Relaxed surfaces of Sr2Rh3Zn (R-3m)

Miller indices refer to the conventional cell with roughly a = 5.6 Å, c = 12.9 Å. A slab's termination, or an adsorbate's site, needn't be the most stable one. Unless it was free, the lattice is the bulk crystal's, which may come from another functional.

A (10-11) slab (12 Rh, 8 Sr and 4 Zn atoms), relaxed in r2SCAN:
24
Lattice="5.5834 0 0 0 9.068 0 0 0 24.439" pbc="T T F"
Sr 2.792 2.613 8.132
Rh 2.792 5.657 8.052
Sr 0 7.378 8.093
Rh 1.283 4.991 9.926
Rh 4.301 4.991 9.926
Zn 2.792 7.374 9.878
Rh 1.346 0.504 10.005
Rh 4.238 0.504 10.005
Zn 0 2.744 9.996
Sr 2.792 2.744 11.595
Sr 0 7.251 11.663
Rh 2.792 8.774 12.129
Rh 0 4.205 12.31
Sr 0 1.167 12.844
Sr 2.792 5.729 12.776
Zn 2.792 1.167 14.443
Rh 1.446 3.407 14.434
Rh 4.138 3.407 14.434
Rh 1.509 7.989 14.513
Rh 4.074 7.989 14.513
Zn 0 5.606 14.561
Sr 0 1.299 16.307
Sr 2.792 5.602 16.346
Rh 0 7.322 16.387

A (10-11) slab with S added as an adsorbate (24 Rh, 1 S, 16 Sr and 8 Zn atoms), relaxed in r2SCAN with the first 26 atoms held:
49
Lattice="5.5834 9.068 0 -5.5834 9.068 0 0 0 24.439" pbc="T T F"
Rh -2.792 5.657 6.802
Rh 2.792 5.657 6.802
Sr 0 7.378 6.843
Sr 0 16.446 6.843
Sr -2.792 11.681 6.882
Sr 2.792 11.681 6.882
Zn -2.792 7.374 8.628
Zn 2.792 7.374 8.628
Zn 0 2.744 8.746
Rh -1.283 4.991 8.676
Rh 1.283 4.991 8.676
Zn 0 11.812 8.746
Rh -1.283 14.059 8.676
Rh 1.283 14.059 8.676
Rh -4.238 9.572 8.755
Rh -1.346 9.572 8.755
Rh 1.346 9.572 8.755
Rh 4.238 9.572 8.755
Sr -2.792 11.812 10.345
Sr 2.792 11.812 10.345
Sr 0 7.251 10.413
Sr 0 16.318 10.413
Rh -2.792 8.774 10.879
Rh 2.792 8.774 10.879
Rh 0 4.205 11.06
Rh 0 13.273 11.06
Sr -2.792 5.716 11.534
Sr -0.018 1.161 11.607
Sr 2.792 5.68 11.578
Sr 0.018 10.229 11.607
Zn -2.792 10.163 13.13
Rh -1.429 3.388 13.193
Rh -4.088 7.949 13.246
Rh -1.495 7.949 13.246
Zn 2.792 10.226 13.231
Rh 1.429 12.456 13.193
Rh 1.334 3.366 13.271
Zn -0.006 5.604 13.291
Rh 1.503 7.976 13.266
Rh 4.08 7.976 13.266
Rh -1.334 12.434 13.271
Zn 0.006 14.672 13.291
Sr 0.089 1.226 15.133
Sr -2.792 5.565 15.098
Rh -0.011 7.27 15.146
Sr -0.089 10.294 15.133
S -2.792 11.77 15.073
Rh 0.011 16.338 15.146
Sr 2.792 5.679 15.186

A (10-11) slab with S added as an adsorbate (24 Rh, 1 S, 16 Sr and 8 Zn atoms), relaxed in r2SCAN with the first 26 atoms held:
49
Lattice="5.5834 9.068 0 -5.5834 9.068 0 0 0 24.439" pbc="T T F"
Rh -2.792 5.657 6.802
Rh 2.792 5.657 6.802
Sr 0 7.378 6.843
Sr 0 16.446 6.843
Sr -2.792 11.681 6.882
Sr 2.792 11.681 6.882
Zn -2.792 7.374 8.628
Zn 2.792 7.374 8.628
Zn 0 2.744 8.746
Rh -1.283 4.991 8.676
Rh 1.283 4.991 8.676
Zn 0 11.812 8.746
Rh -1.283 14.059 8.676
Rh 1.283 14.059 8.676
Rh -4.238 9.572 8.755
Rh -1.346 9.572 8.755
Rh 1.346 9.572 8.755
Rh 4.238 9.572 8.755
Sr -2.792 11.812 10.345
Sr 2.792 11.812 10.345
Sr 0 7.251 10.413
Sr 0 16.318 10.413
Rh -2.792 8.774 10.879
Rh 2.792 8.774 10.879
Rh 0 4.205 11.06
Rh 0 13.273 11.06
Sr 0 1.164 11.605
Sr -2.824 5.721 11.573
Sr 2.824 5.721 11.573
Sr 0 10.236 11.612
Rh -1.445 3.398 13.168
Rh 1.445 3.398 13.168
Zn 0 5.62 13.211
Rh -1.577 7.974 13.216
Rh 1.576 7.973 13.216
Zn -2.816 10.228 13.209
Zn 2.816 10.228 13.208
Rh -1.455 12.448 13.2
Rh 1.454 12.449 13.199
Rh -4.12 7.998 13.322
Rh 4.119 7.997 13.322
Zn 0 14.621 13.404
Rh 0 7.307 15.034
Sr -0.001 1.36 15.093
Sr 0.001 10.373 15.062
Rh 0 16.352 15.189
Sr -2.629 5.536 15.257
Sr 2.629 5.537 15.257
S 0 5.939 16.792
